Relaxed structures: Cu2ZnGeS4

In Cu2ZnGeS4, one Zn atom in 5 was replaced by Sn or Pt. All runs used one cell of 40 atoms, in which the atoms and the lattice relaxed.

Sn substituting for Zn in Cu2ZnGeS4 (I-4), 1 in 5, relaxed in r2SCAN:
{"group": "I-4", "cell": {"a": 11.922, "c": 10.727}, "sites": [["Cu", "2a", 0, 0, 0], ["Cu", "2d", 0, 0.5, 0.75], ["Cu", "8g", 0.0939, 0.7014, 0.4956], ["Cu", "8g", 0.1, 0.2045, 0.238], ["Ge", "2c", 0, 0.5, 0.25], ["Ge", "8g", 0.0995, 0.2064, 0.7594], ["S", "8g", 0.0494, 0.3501, 0.3679], ["S", "8g", 0.0529, 0.3542, 0.8809], ["S", "8g", 0.0547, 0.853, 0.1237], ["S", "8g", 0.0564, 0.8269, 0.6519], ["S", "8g", 0.2422, 0.2422, 0.6241], ["Sn", "2b", 0, 0, 0.5], ["Zn", "8g", 0.1023, 0.6987, 0.9995]]}

Sn substituting for Zn in Cu2ZnGeS4 (I-4), 1 in 5, relaxed in PBEsol:
{"group": "I-4", "cell": {"a": 11.825, "c": 10.682}, "sites": [["Cu", "2a", 0, 0, 0], ["Cu", "2d", 0, 0.5, 0.75], ["Cu", "8g", 0.0937, 0.7015, 0.4956], ["Cu", "8g", 0.1, 0.2045, 0.2383], ["Ge", "2c", 0, 0.5, 0.25], ["Ge", "8g", 0.1001, 0.2062, 0.7594], ["S", "8g", 0.0497, 0.348, 0.3687], ["S", "8g", 0.0522, 0.8529, 0.1229], ["S", "8g", 0.0531, 0.3562, 0.8813], ["S", "8g", 0.0581, 0.8264, 0.6513], ["S", "8g", 0.2422, 0.7553, 0.3768], ["Sn", "2b", 0, 0, 0.5], ["Zn", "8g", 0.102, 0.6988, 0.9992]]}

Sn substituting for Zn in Cu2ZnGeS4 (I-4), 1 in 5, relaxed in r2SCAN+rVV10:
{"group": "I-4", "cell": {"a": 11.865, "c": 10.691}, "sites": [["Cu", "2a", 0, 0, 0], ["Cu", "2d", 0, 0.5, 0.75], ["Cu", "8g", 0.0932, 0.7022, 0.4956], ["Cu", "8g", 0.0999, 0.2048, 0.2372], ["Ge", "2c", 0, 0.5, 0.25], ["Ge", "8g", 0.0997, 0.2065, 0.7598], ["S", "8g", 0.0496, 0.3497, 0.3678], ["S", "8g", 0.0532, 0.3548, 0.8813], ["S", "8g", 0.0545, 0.8528, 0.1232], ["S", "8g", 0.0568, 0.827, 0.6526], ["S", "8g", 0.242, 0.7578, 0.3763], ["Sn", "2b", 0, 0, 0.5], ["Zn", "8g", 0.1023, 0.6985, 0.9992]]}

Pt substituting for Zn in Cu2ZnGeS4 (I-4), 1 in 5, spin-polarized, relaxed in r2SCAN:
{"group": "I-4", "cell": {"a": 11.819, "c": 10.629}, "sites": [["Cu", "2a", 0, 0, 0], ["Cu", "2d", 0, 0.5, 0.75], ["Cu", "8g", 0.0973, 0.7054, 0.5031], ["Cu", "8g", 0.1023, 0.2015, 0.2446], ["Ge", "2c", 0, 0.5, 0.25], ["Ge", "8g", 0.0982, 0.1998, 0.753], ["Pt", "2b", 0, 0, 0.5], ["S", "8g", 0.0465, 0.3502, 0.3715], ["S", "8g", 0.0509, 0.8489, 0.6337], ["S", "8g", 0.0516, 0.8519, 0.1249], ["S", "8g", 0.0549, 0.3509, 0.8749], ["S", "8g", 0.245, 0.2451, 0.6256], ["Zn", "8g", 0.1001, 0.6979, 0.9994]]}

Pt substituting for Zn in Cu2ZnGeS4 (I-4), 1 in 5, spin-polarized, relaxed in PBEsol (doubtful):
{"group": "I-4", "cell": {"a": 11.742, "c": 10.558}, "sites": [["Cu", "2a", 0, 0, 0], ["Cu", "2d", 0, 0.5, 0.75], ["Cu", "8g", 0.0976, 0.7048, 0.5015], ["Cu", "8g", 0.1025, 0.2009, 0.2455], ["Ge", "2c", 0, 0.5, 0.25], ["Ge", "8g", 0.0971, 0.2004, 0.7518], ["Pt", "2b", 0, 0, 0.5], ["S", "8g", 0.0468, 0.3481, 0.3723], ["S", "8g", 0.0495, 0.8526, 0.1254], ["S", "8g", 0.053, 0.8494, 0.6298], ["S", "8g", 0.0551, 0.3532, 0.8759], ["S", "8g", 0.2458, 0.7527, 0.3752], ["Zn", "8g", 0.0995, 0.6987, 0]]}

Pt substituting for Zn in Cu2ZnGeS4 (I-4), 1 in 5, spin-polarized, relaxed in r2SCAN+rVV10:
{"group": "I-4", "cell": {"a": 11.768, "c": 10.592}, "sites": [["Cu", "2a", 0, 0, 0], ["Cu", "2d", 0, 0.5, 0.75], ["Cu", "8g", 0.097, 0.7056, 0.5032], ["Cu", "8g", 0.1024, 0.2019, 0.244], ["Ge", "2c", 0, 0.5, 0.25], ["Ge", "8g", 0.0982, 0.1997, 0.7531], ["Pt", "2b", 0, 0, 0.5], ["S", "8g", 0.0465, 0.3499, 0.3716], ["S", "8g", 0.0513, 0.8517, 0.1247], ["S", "8g", 0.0514, 0.8491, 0.634], ["S", "8g", 0.055, 0.3512, 0.875], ["S", "8g", 0.2449, 0.7549, 0.3748], ["Zn", "8g", 0.1001, 0.6978, 0.9993]]}
